Relaxed point defects in Ba2NdAlO5 (P21)

Each is one defect in a periodic cell, named by the atoms that it adds and removes. Nearby atoms may have rearranged, and its site needn't be the most stable one. Unless it was free, the lattice is the bulk crystal's, which may come from another functional.

O in place of one Al atom (Al5Ba12Nd6O31, charge -4, atomic moments summing to 0.4 μB), loosely relaxed in r2SCAN:
54
Lattice="-7.3699 -6.1459 0.0286 3.5461 -6.1459 -6.6819 3.8237 -6.1459 6.6532" pbc="T T T"
O -2.715 -12.245 -5.793
Al 1.636 -9.23 -5.533
O 0.237 -8.203 -5.229
Nd -0.689 -12.209 -4.544
O 2.798 -8.789 -4.273
Ba 3.052 -6.056 -3.889
O -1.762 -10.548 -3.408
O -1.904 -13.693 -3.154
O -2.175 -7.409 -3.047
Ba 0.516 -9.322 -2.645
O 0.522 -12.187 -2.378
O 0.639 -6.049 -2.389
Nd -3.128 -9.268 -2.21
Nd 4.198 -9.231 -2.187
O 2.787 -10.931 -1.633
O -5.203 -7.889 -1.53
O 2.592 -13.78 -1.439
O -4.026 -11.598 -1.305
O -5.168 -9.359 -1.274
O 2.373 -8.011 -1.321
Al 1.767 -12.268 -1.116
Al 1.84 -6.346 -1.094
Ba -1.652 -6.012 -0.857
Ba -1.564 -12.285 -0.756
O -1.346 -15.79 -0.64
O -1.158 -9.086 -0.572
O -1.232 -2.909 -0.478
O 1.119 -6.216 0.501
O 1.312 -11.926 0.556
Ba 1.707 -15.665 0.666
Ba 1.738 -9.225 0.94
Al 5.554 -9.339 1.009
Ba 1.445 -2.646 0.985
Al -1.758 -9.183 1.08
O 4.583 -7.864 1.229
O -2.38 -10.79 1.303
O -2.968 -7.918 1.339
O 4.49 -10.723 1.415
O -2.332 -4.752 1.527
Nd 3.188 -5.95 1.981
Nd 3.02 -12.372 2.18
O -0.594 -15.571 2.323
O -0.56 -8.965 2.385
Ba -0.375 -6.159 2.713
O 1.722 -4.417 2.947
Ba -0.635 -12.108 3.155
O 1.924 -10.637 3.307
O 2.121 -7.531 3.341
Ba 4.161 -9.269 3.724
O -3.046 -11.64 3.935
Ba -3.136 -8.996 3.99
Nd 0.716 -9.05 4.535
O -0.193 -10.832 5.48
Ba 2.906 -6.158 5.717

Ba in place of one O atom (Al6Ba13Nd6O29, charge +2), loosely relaxed in r2SCAN:
54
Lattice="-7.3699 -6.1459 0.0286 3.5461 -6.1459 -6.6819 3.8237 -6.1459 6.6532" pbc="T T T"
Al 1.566 -9.274 -5.522
O 0.283 -8.18 -5.096
O 2.814 -9.138 -4.275
Nd -0.623 -12.298 -4.2
Ba 3.022 -6.19 -4.241
O -1.605 -10.401 -3.614
O -2.14 -13.676 -3.254
O -2.145 -7.385 -2.889
O 0.902 -6.362 -2.471
Nd -3.151 -9.436 -2.439
Ba 0.445 -9.153 -2.447
O 0.448 -12.248 -2.189
Nd 4.121 -9.248 -2.206
O -3.996 -11.431 -1.692
O 2.643 -13.844 -1.477
O 2.816 -11.032 -1.464
Al 2.111 -6.342 -1.167
Al 1.771 -12.378 -1.036
Ba 5.295 -12.35 -0.993
O 2.624 -7.977 -0.974
Ba -0.651 -5.12 -0.866
Ba -1.781 -12.452 -0.745
O -1.337 -15.432 -0.64
O -1.515 -9.295 -0.558
Ba -3.067 -6.905 -0.544
O -1.377 -2.702 -0.469
O 1.445 -5.728 0.366
O -5.92 -6.203 0.63
Ba 1.793 -15.464 0.719
O 1.309 -12.352 0.668
Ba 1.86 -9.507 0.963
Al 5.541 -9.341 1.013
O -2.488 -4.852 1.135
Ba 1.597 -2.925 1.107
Al -1.852 -9.419 1.158
O 4.572 -10.788 1.342
O -2.581 -10.957 1.527
O 4.655 -7.857 1.455
O -3.032 -8.163 1.663
Nd 3.035 -6.148 2.072
O -0.497 -15.509 2.21
O -0.494 -9.296 2.268
Nd 3.128 -12.407 2.36
Ba -0.547 -12.389 2.605
Ba -0.507 -6.218 2.705
O 1.75 -7.67 3.213
O 1.817 -4.571 3.202
O 2.213 -10.604 3.486
Ba 4.19 -8.868 3.78
Ba -3.165 -9.445 4.05
Nd 0.547 -9.293 4.348
O -3.329 -12.304 4.39
O -0.944 -11.002 5.093
Al -2.015 -12.375 5.523

Ba in place of one Nd atom (Al6Ba13Nd5O30, charge -1), relaxed in r2SCAN:
54
Lattice="-7.3699 -6.1459 0.0286 3.5461 -6.1459 -6.6819 3.8237 -6.1459 6.6532" pbc="T T T"
O -2.608 -11.991 -6.101
O 0.52 -8.028 -5.353
Nd -0.644 -12.306 -4.548
O 2.937 -9.043 -4.33
Ba 3.16 -6.013 -3.99
O -1.816 -10.745 -3.415
O -1.947 -13.812 -3.342
O -1.802 -7.591 -3.263
Ba 0.37 -9.251 -2.724
O 0.632 -12.267 -2.411
O 0.666 -5.942 -2.382
Nd 4.121 -9.219 -2.234
Ba -3.216 -9.153 -1.835
O 3.108 -11.246 -1.479
O -4.143 -11.48 -1.353
O 2.314 -8.019 -1.366
O 2.438 -14.077 -1.329
O -5.332 -7.86 -1.242
Al 1.841 -12.428 -1.112
Al 1.838 -6.342 -1.098
Ba 5.684 -12.225 -0.955
Ba -1.634 -12.288 -0.946
Ba -1.568 -6.1 -0.927
O -1.336 -15.24 -0.637
O -1.207 -3.125 -0.565
O -0.847 -9.163 -0.365
O 1.269 -12.222 0.547
O 1.225 -6.121 0.552
Ba 1.62 -9.218 0.925
Ba 1.578 -3.075 0.932
Al 5.509 -9.226 1.017
Ba 1.659 -15.301 1.05
Al -1.823 -3.143 1.089
Al -1.725 -9.302 1.152
O 4.91 -10.858 1.327
O -3.003 -8.079 1.273
O -2.429 -10.909 1.357
O 4.239 -8.041 1.352
O -2.471 -4.752 1.412
Nd 3.222 -12.279 2.15
Nd 3.195 -6.117 2.16
O -0.629 -15.092 2.272
O -0.627 -9.078 2.52
Ba -0.398 -12.335 2.682
Ba -0.43 -6.2 2.68
O 1.925 -10.695 3.235
O 1.86 -4.563 3.208
O 1.904 -7.614 3.462
Ba 4.207 -9.224 3.9
Ba -3.164 -9.155 3.982
O -2.976 -11.924 4.296
Nd 0.632 -9.264 4.532
O -0.348 -11.332 5.227
Al -1.797 -12.293 5.578

Nd in place of one O atom (Al6Ba12Nd7O29, charge +1, atomic moments summing to 1.1 μB), loosely relaxed in r2SCAN:
54
Lattice="-7.3699 -6.1459 0.0286 3.5461 -6.1459 -6.6819 3.8237 -6.1459 6.6532" pbc="T T T"
O 0.399 -8.272 -4.965
Nd -0.65 -12.268 -4.366
O 3.033 -9.169 -4.445
Ba 3.086 -6.23 -4.012
O -2.489 -7.741 -3.398
O -1.916 -13.809 -3.269
O -1.89 -10.704 -3.233
Ba 0.536 -9.303 -2.541
Ba 0.263 -3.489 -2.487
Nd 4.171 -9.335 -2.386
O 0.39 -6.317 -2.278
O 0.497 -12.328 -2.244
O 3.041 -11.217 -1.791
Nd -2.994 -9.526 -1.738
O 2.617 -4.812 -1.545
O 2.698 -7.734 -1.432
O -4.535 -7.723 -1.208
O 2.474 -13.968 -1.108
Al 1.861 -12.319 -1.105
Al 1.738 -6.275 -1.111
Al -5.458 -6.204 -1.077
Ba -2.038 -6.207 -0.984
Ba -1.721 -12.731 -0.796
O -1.474 -15.618 -0.72
O -1.069 -8.779 -0.486
O -1.402 -2.884 -0.54
O 1.496 -11.745 0.515
O 1.43 -6.197 0.607
O -6.096 -6.06 0.565
Ba 1.89 -9.056 0.93
Ba 1.841 -3.048 0.914
Ba 1.71 -15.549 0.961
O -2.6 -10.653 0.974
Al 5.519 -9.658 0.978
Al -1.825 -9.047 1.074
Al -1.871 -3.197 1.132
O 4.738 -11.225 1.256
O -2.478 -4.837 1.332
O 4.384 -8.345 1.526
O -3.075 -7.922 1.46
Nd 3.065 -12.497 2.202
Nd 3.334 -6.177 2.161
Ba -0.263 -11.344 2.324
O -0.676 -8.897 2.414
Ba -0.379 -6.159 2.483
Nd -1.003 -13.997 3.03
O 2.187 -4.534 3.167
O 1.893 -7.589 3.345
O 1.977 -10.69 3.393
Ba -3.105 -9.09 4.066
O -2.777 -12.514 4.216
Nd 0.609 -9.045 4.584
O -0.655 -10.942 5.172
Ba 2.227 -6.129 5.615

Nd in place of one O atom (Al6Ba12Nd7O29, charge +2, atomic moments summing to 0.6 μB), loosely relaxed in r2SCAN:
54
Lattice="-7.3699 -6.1459 0.0286 3.5461 -6.1459 -6.6819 3.8237 -6.1459 6.6532" pbc="T T T"
O 0.406 -8.261 -4.983
Nd -0.636 -12.272 -4.368
O 3.026 -9.183 -4.376
Ba 3.07 -6.269 -3.994
O -2.509 -7.81 -3.501
O -1.916 -13.813 -3.279
O -1.915 -10.741 -3.218
Ba 0.571 -9.311 -2.543
Ba 0.282 -3.508 -2.504
O 0.515 -12.391 -2.3
Nd 4.196 -9.32 -2.319
O 0.39 -6.314 -2.301
Nd -2.988 -9.537 -1.714
O 2.889 -11.075 -1.64
O 2.62 -4.815 -1.536
O 2.697 -7.729 -1.413
O -4.574 -7.76 -1.312
O 2.517 -13.941 -1.123
Al 1.804 -12.331 -1.076
Al 1.725 -6.277 -1.109
Al -5.427 -6.209 -1.119
Ba -1.994 -6.211 -0.938
Ba -1.646 -12.659 -0.797
O -1.344 -15.503 -0.646
O -1.062 -8.81 -0.507
O -1.338 -2.869 -0.509
O -6.133 -6.12 0.497
O 1.219 -11.962 0.551
O 1.377 -6.206 0.607
Ba 1.792 -15.63 0.887
Ba 1.884 -9.091 0.906
Ba 1.787 -3.044 0.918
O -2.598 -10.637 0.99
Al 5.468 -9.706 0.976
Al -1.827 -9.023 1.057
O 4.636 -11.234 1.163
Al -1.847 -3.189 1.155
O -2.486 -4.82 1.338
O -3.113 -7.908 1.356
O 4.429 -8.32 1.499
Nd 3.307 -6.177 2.116
Nd 3.011 -12.516 2.19
O -0.687 -8.82 2.403
Ba -0.352 -11.256 2.512
Ba -0.382 -6.096 2.565
Nd -0.932 -14.024 2.968
O 2.164 -4.572 3.228
O 1.972 -10.688 3.373
O 1.934 -7.584 3.379
Ba -3.108 -9.077 4.028
O -2.652 -12.422 4.084
Nd 0.681 -9.009 4.632
O -0.6 -10.927 5.252
Ba 2.362 -6.129 5.626

Nd in place of one Ba atom (Al6Ba11Nd7O30, charge +1), loosely relaxed in r2SCAN:
54
Lattice="-7.3699 -6.1459 0.0286 3.5461 -6.1459 -6.6819 3.8237 -6.1459 6.6532" pbc="T T T"
Al 1.721 -9.186 -5.575
O 0.336 -8.115 -5.354
Nd -0.521 -12.243 -4.44
O 2.928 -8.6 -4.387
Nd 3.413 -6.145 -4.028
O -2.073 -10.75 -3.61
O -2.047 -13.622 -3.247
O -1.881 -7.629 -3.241
Ba 0.422 -9.154 -2.676
O 0.517 -12.055 -2.32
O 0.548 -6.08 -2.339
Nd -3.205 -9.207 -2.248
Nd 4.18 -9.215 -2.189
O -4.24 -11.325 -1.75
O 2.427 -13.941 -1.521
O 3.06 -11.127 -1.432
O 2.431 -7.919 -1.351
O -4.869 -7.85 -1.32
Al 1.855 -6.265 -1.167
Al 1.807 -12.335 -1.116
Al -5.577 -6.251 -1.024
Ba -1.691 -12.266 -0.898
Ba 5.687 -12.289 -0.929
Ba -1.681 -6.096 -0.907
O -1.333 -15.349 -0.568
O -1.323 -9.204 -0.589
O -1.282 -3.019 -0.574
O 1.374 -5.989 0.514
O 1.296 -12.246 0.573
O -6.233 -6.202 0.638
Ba 1.672 -15.244 0.86
Ba 1.659 -9.277 0.906
Ba 1.678 -3.017 0.956
Al 5.573 -9.358 1.114
Al -1.852 -9.319 1.097
O -2.535 -10.931 1.376
O 5.285 -11.092 1.511
O 4.178 -8.309 1.462
O -3.044 -8.062 1.502
O -2.311 -4.692 1.538
Nd 3.275 -12.288 2.218
Nd 3.178 -6.214 2.182
O -0.577 -15.019 2.327
O -0.594 -9.161 2.346
Ba -0.377 -12.258 2.694
Ba -0.377 -6.241 2.688
O 1.9 -4.525 3.19
O 1.928 -10.724 3.278
O 1.848 -7.623 3.437
Ba -3.113 -9.321 4.01
Ba 4.242 -9.228 4.021
O -2.969 -12.18 4.346
Nd 0.62 -9.242 4.505
O -0.544 -11.124 5.391

Al in place of one O atom (Al7Ba12Nd6O29, charge +1), loosely relaxed in r2SCAN:
54
Lattice="-7.3699 -6.1459 0.0286 3.5461 -6.1459 -6.6819 3.8237 -6.1459 6.6532" pbc="T T T"
O 0.664 -7.821 -5.426
Nd -0.734 -12.26 -4.422
O 2.867 -9.189 -4.297
Al -3.387 -9.169 -3.992
Ba 3.024 -6.091 -3.996
O -2.174 -10.479 -3.516
O -2.254 -7.817 -3.444
O -2.007 -13.758 -3.273
Ba 0.276 -9.182 -2.7
O 0.522 -6.228 -2.371
O 0.442 -12.011 -2.306
Nd 4.056 -9.279 -2.253
O 2.416 -13.934 -1.611
O 3.08 -11.219 -1.503
O 3.086 -5.296 -1.353
Nd -3.253 -9.437 -1.311
O 2.371 -8.014 -1.266
Al 1.771 -12.338 -1.155
O -4.845 -7.883 -1.083
Al 1.729 -6.384 -1.072
Ba 5.659 -12.21 -0.976
Al -5.566 -6.267 -1.047
Ba -1.764 -6.087 -0.891
Ba -1.718 -12.541 -0.844
O -1.457 -15.39 -0.747
O -1.149 -3.099 -0.56
O -1.024 -8.991 -0.416
Ba 2.303 -15.515 0.432
O 1.31 -12.149 0.538
O -6.146 -6.081 0.605
O 1.153 -6.095 0.569
Ba 1.652 -9.335 0.877
Al -1.626 -15.386 1.01
Ba 1.491 -3.092 0.996
Al -1.832 -3.08 1.061
O -2.841 -10.527 1.18
Al -1.737 -9.141 1.195
O -2.782 -4.539 1.343
O -2.515 -13.895 1.469
O 4.775 -10.671 1.479
O -2.691 -7.697 1.554
Nd 3.151 -6.147 2.079
Nd 3.152 -12.292 2.168
O -0.548 -9.383 2.437
Ba -0.494 -12.203 2.649
Ba -0.507 -6.175 2.643
O 1.936 -4.582 3.211
O 1.943 -10.785 3.339
O 1.916 -7.687 3.252
Ba 4.326 -9.173 3.925
Ba -3.203 -9.284 3.967
O -2.944 -12.266 4.294
Nd 0.716 -9.217 4.403
O -0.535 -11.16 5.216

Al in place of one O atom (Al7Ba12Nd6O29, charge +3), loosely relaxed in r2SCAN:
54
Lattice="-7.3699 -6.1459 0.0286 3.5461 -6.1459 -6.6819 3.8237 -6.1459 6.6532" pbc="T T T"
O 0.661 -7.854 -5.397
Nd -0.714 -12.3 -4.41
O 2.897 -9.212 -4.29
Al -3.226 -9.154 -4.016
Ba 2.997 -6.289 -3.967
O -2.292 -7.82 -3.391
O -2.345 -10.515 -3.317
O -1.974 -13.744 -3.204
Ba 0.375 -9.181 -2.664
O 0.383 -6.384 -2.364
O 0.487 -12.07 -2.337
Nd 4.131 -9.281 -2.217
O 2.512 -13.907 -1.587
O 2.553 -4.821 -1.559
O 3.021 -11.118 -1.379
O -4.764 -7.849 -1.363
O 2.594 -7.746 -1.34
Nd -3.214 -9.46 -1.222
Al 1.782 -12.346 -1.134
Al -5.549 -6.27 -1.09
Al 1.639 -6.27 -1.101
Ba 5.668 -12.243 -0.957
Ba -1.828 -6.121 -0.892
Ba -1.601 -12.586 -0.809
O -1.329 -15.429 -0.638
O -1.185 -3.125 -0.568
O -0.985 -8.982 -0.412
Ba 2.353 -15.549 0.352
O 1.214 -12.29 0.536
O -6.087 -6.166 0.594
O 1.177 -6.113 0.588
Ba 1.641 -9.243 0.83
O -2.848 -10.549 0.959
Ba 1.512 -3.125 0.954
Al -1.684 -15.422 1.072
Al -1.824 -3.103 1.075
Al -1.733 -9.154 1.176
O -2.83 -4.523 1.376
O -2.49 -13.927 1.544
O -2.807 -7.774 1.451
O 4.842 -10.731 1.571
Nd 3.173 -6.167 2.129
Nd 3.131 -12.312 2.15
O -0.607 -9.389 2.453
Ba -0.493 -12.143 2.665
Ba -0.486 -6.147 2.655
O 1.946 -10.749 3.246
O 1.896 -7.664 3.235
O 1.964 -4.549 3.206
Ba -3.17 -9.273 3.992
Ba 4.325 -9.269 3.986
O -2.96 -12.2 4.297
Nd 0.75 -9.208 4.372
O -0.544 -11.117 5.215

Al in place of one O atom (Al7Ba12Nd6O29, charge -1), loosely relaxed in r2SCAN:
54
Lattice="-7.3699 -6.1459 0.0286 3.5461 -6.1459 -6.6819 3.8237 -6.1459 6.6532" pbc="T T T"
O 0.611 -8.042 -5.302
Nd -0.466 -12.391 -4.415
O 2.976 -9.057 -4.297
Ba 3.211 -6.153 -4.192
O -1.796 -10.742 -3.824
O -1.941 -13.829 -3.392
O -1.631 -7.802 -3.201
Ba 0.581 -9.333 -2.7
O 0.821 -5.905 -2.424
O 0.586 -12.413 -2.298
Nd -2.96 -9.465 -2.308
Nd 4.187 -9.131 -2.124
O -3.915 -11.499 -1.499
O 2.908 -13.643 -1.395
O 2.759 -10.853 -1.448
O 2.362 -7.972 -1.287
Al 1.854 -12.295 -1.058
Al 2.005 -6.268 -1.133
Ba 5.497 -12.351 -0.904
Ba -1.333 -6.13 -0.877
Ba -1.578 -12.366 -0.658
O -1.327 -15.018 -0.568
O -1.122 -9.503 -0.575
Al -4.277 -7.568 -0.557
O -1.273 -3.186 -0.578
O 0.212 -17.4 0.199
O 1.387 -6.042 0.53
O 1.292 -12.307 0.616
Ba 1.691 -15.208 0.84
Ba 1.716 -9.288 0.946
O -3.181 -8.13 0.939
Al -1.829 -9.323 1.031
Al -1.777 -15.413 1.099
Ba 1.6 -3.417 1.121
Al -1.778 -3.19 1.109
O 4.698 -10.77 1.277
O 4.445 -7.958 1.445
O -2.316 -4.834 1.477
O -2.529 -10.837 1.581
Nd 3.258 -12.339 2.254
O -0.698 -8.834 2.294
Nd 3.261 -6.222 2.294
O -0.576 -15.247 2.414
Ba -0.335 -6.189 2.777
Ba -0.409 -12.441 2.906
O 1.907 -7.776 3.309
O 1.802 -10.906 3.373
O 1.91 -4.68 3.511
Ba 4.325 -9.174 4.04
Ba -3.167 -9.232 4.05
O -2.894 -12.513 4.329
Nd 0.64 -9.279 4.508
O -1.223 -10.463 5.183
Al -2.101 -11.89 5.821

Al in place of one O atom (Al7Ba12Nd6O29, charge +2, atomic moments summing to 0.4 μB), loosely relaxed in r2SCAN:
54
Lattice="-7.3699 -6.1459 0.0286 3.5461 -6.1459 -6.6819 3.8237 -6.1459 6.6532" pbc="T T T"
O 0.719 -7.814 -5.423
Nd -0.74 -12.278 -4.421
O 2.918 -9.196 -4.308
Al -3.304 -9.207 -4.043
Ba 2.997 -6.249 -3.969
O -2.247 -7.866 -3.469
O -2.269 -10.543 -3.38
O -1.977 -13.747 -3.231
Ba 0.343 -9.192 -2.677
O 0.394 -6.383 -2.353
O 0.448 -12.055 -2.317
Nd 4.115 -9.278 -2.245
O 2.502 -13.885 -1.609
O 2.594 -4.875 -1.467
O 2.999 -11.112 -1.423
Nd -3.222 -9.425 -1.313
O 2.579 -7.781 -1.317
O -4.753 -7.8 -1.213
Al 1.763 -12.33 -1.143
Al 1.638 -6.302 -1.077
Al -5.566 -6.237 -1.053
Ba 5.658 -12.225 -0.961
Ba -1.824 -6.113 -0.874
Ba -1.672 -12.562 -0.826
O -1.391 -15.421 -0.689
O -1.166 -3.158 -0.576
O -1.002 -8.983 -0.42
Ba 2.366 -15.477 0.401
O 1.246 -12.243 0.54
O 1.147 -6.166 0.605
O -6.146 -6.126 0.612
Ba 1.653 -9.276 0.839
Ba 1.547 -3.137 0.946
Al -1.653 -15.416 1.046
O -2.863 -10.55 0.998
Al -1.8 -3.093 1.064
Al -1.744 -9.167 1.173
O -2.801 -4.512 1.394
O -2.484 -13.914 1.512
O 4.81 -10.71 1.537
O -2.746 -7.746 1.524
Nd 3.173 -6.171 2.124
Nd 3.135 -12.318 2.163
O -0.587 -9.424 2.434
Ba -0.483 -12.203 2.68
Ba -0.506 -6.168 2.659
O 1.914 -7.686 3.242
O 1.968 -4.565 3.207
O 1.944 -10.78 3.281
Ba -3.17 -9.272 3.993
Ba 4.373 -9.254 3.971
O -2.954 -12.227 4.299
Nd 0.741 -9.223 4.374
O -0.561 -11.096 5.235

Al in place of one O atom (Al7Ba12Nd6O29, charge +4, atomic moments summing to 0.5 μB), loosely relaxed in r2SCAN:
54
Lattice="-7.3699 -6.1459 0.0286 3.5461 -6.1459 -6.6819 3.8237 -6.1459 6.6532" pbc="T T T"
O 0.636 -7.858 -5.408
Nd -0.694 -12.342 -4.443
O 2.87 -9.225 -4.283
Al -3.171 -8.99 -3.916
Ba 3.007 -6.317 -3.94
O -2.449 -10.445 -3.358
O -2.257 -7.678 -3.359
O -1.967 -13.725 -3.167
Ba 0.389 -9.18 -2.677
O 0.535 -12.067 -2.361
O 0.386 -6.394 -2.382
Nd 4.114 -9.295 -2.249
O 2.535 -13.916 -1.584
O -4.744 -7.864 -1.469
O 2.525 -4.827 -1.52
O 3.048 -11.111 -1.256
O 2.601 -7.758 -1.336
Al 1.805 -12.361 -1.12
Nd -3.252 -9.499 -1.141
Al -5.531 -6.289 -1.121
Al 1.625 -6.293 -1.099
Ba 5.697 -12.286 -0.959
Ba -1.822 -6.122 -0.906
Ba -1.522 -12.575 -0.805
O -1.313 -15.447 -0.646
O -1.178 -3.14 -0.55
O -0.977 -9.048 -0.422
Ba 2.312 -15.587 0.344
O 1.169 -12.395 0.53
O -6.055 -6.221 0.572
O 1.157 -6.171 0.593
Ba 1.59 -9.206 0.823
Al 5.524 -9.287 0.95
Ba 1.456 -3.141 0.937
O -2.815 -10.572 1.005
Al -1.855 -3.11 1.077
Al -1.723 -9.151 1.172
O -2.848 -7.798 1.348
O -2.874 -4.518 1.376
O -2.399 -13.928 1.605
O 4.949 -10.746 1.642
Nd 3.131 -12.292 2.119
Nd 3.168 -6.161 2.135
O -0.616 -9.303 2.471
Ba -0.509 -12.033 2.642
Ba -0.486 -6.172 2.666
O 1.952 -10.695 3.178
O 1.955 -4.548 3.179
O 1.915 -7.641 3.275
Ba -3.164 -9.278 3.973
Ba 4.307 -9.286 4.004
O -2.952 -12.179 4.285
Nd 0.772 -9.201 4.396
O -0.533 -11.118 5.208
